Relaxed surfaces of ZrCl2Pb (P-6m2)

Miller indices refer to the conventional cell with roughly a = 3.4 Å, c = 9.6 Å. A slab's termination, or an adsorbate's site, needn't be the most stable one. Unless it was free, the lattice is the bulk crystal's, which may come from another functional.

A (0001) slab (2 Cl, 1 Pb and 1 Zr atoms), relaxed in r2SCAN+rVV10 with the first atom held:
4
Lattice="3.3459 0 0 -1.6729 2.8976 0 0 0 22.1412" pbc="T T F"
Cl 0 1.932 10.972
Cl 0 1.932 7.505
Zr 0 0 9.236
Pb 0 0 14.638
